Relaxed surfaces of Na2GaBO4 (I-4)

Miller indices refer to the conventional cell with roughly a = 4.9 Å, c = 7.3 Å. A slab's termination, or an adsorbate's site, needn't be the most stable one. Unless it was free, the lattice is the bulk crystal's, which may come from another functional.

A (101) slab (3 B, 3 Ga, 6 Na and 12 O atoms), relaxed in r2SCAN with the first 8 atoms held:
24
Lattice="4.9298 0 0 -2.4649 4.2642 0 0 0 25.9918" pbc="T T F"
Na 2.465 1.415 11.433
O 0.703 0.047 11.743
Na 0 2.834 12.438
O 3.508 1.16 13.412
Ga 2.465 4.254 13.444
O 1.762 2.668 14.063
B 2.465 1.409 14.45
O 1.422 0.348 14.559
Na -0.141 0.258 7.496
O 0.669 2.704 7.677
Na 2.372 1.63 8.682
Ga 0.019 2.849 9.356
O -1.451 3.982 9.368
O -0.706 1.253 10.034
B 2.45 4.256 10.433
O 1.407 3.199 10.552
Na -0.002 2.813 15.386
O 3.159 1.461 15.765
Na 2.447 4.262 16.558
Ga 2.524 1.323 17.511
O 1.215 2.606 17.549
O -0.685 3.949 17.855
B -0.088 2.718 18.002
O -0.81 1.615 18.34

A (001) slab (3 B, 3 Ga, 6 Na and 12 O atoms), relaxed in r2SCAN with the first 10 atoms held:
24
Lattice="4.9298 0 0 0 4.9298 0 0 0 25.2587" pbc="T T F"
O 1.762 1.043 10.89
O 3.168 3.886 10.89
B 2.465 0 11.693
Na 0 2.465 11.693
O 3.508 0.703 12.496
O 1.422 4.227 12.496
Ga 0 0 13.433
Na 2.465 2.465 13.433
O 0.703 1.422 14.369
O 4.227 3.508 14.369
Na 2.586 0.376 7.52
O 0.452 0.992 7.806
B 4.883 2.038 8.456
O 3.481 2.203 8.517
O 0.698 2.933 9.242
Ga 2.359 2.521 9.93
Na 0.016 4.879 9.881
B 4.879 2.451 15.173
Na 2.409 4.7 15.2
O 3.831 1.761 15.939
O 0.974 3.116 16.047
Ga 2.19 1.966 16.736
Na 4.741 4.896 17.329
O 2.018 0.463 17.578
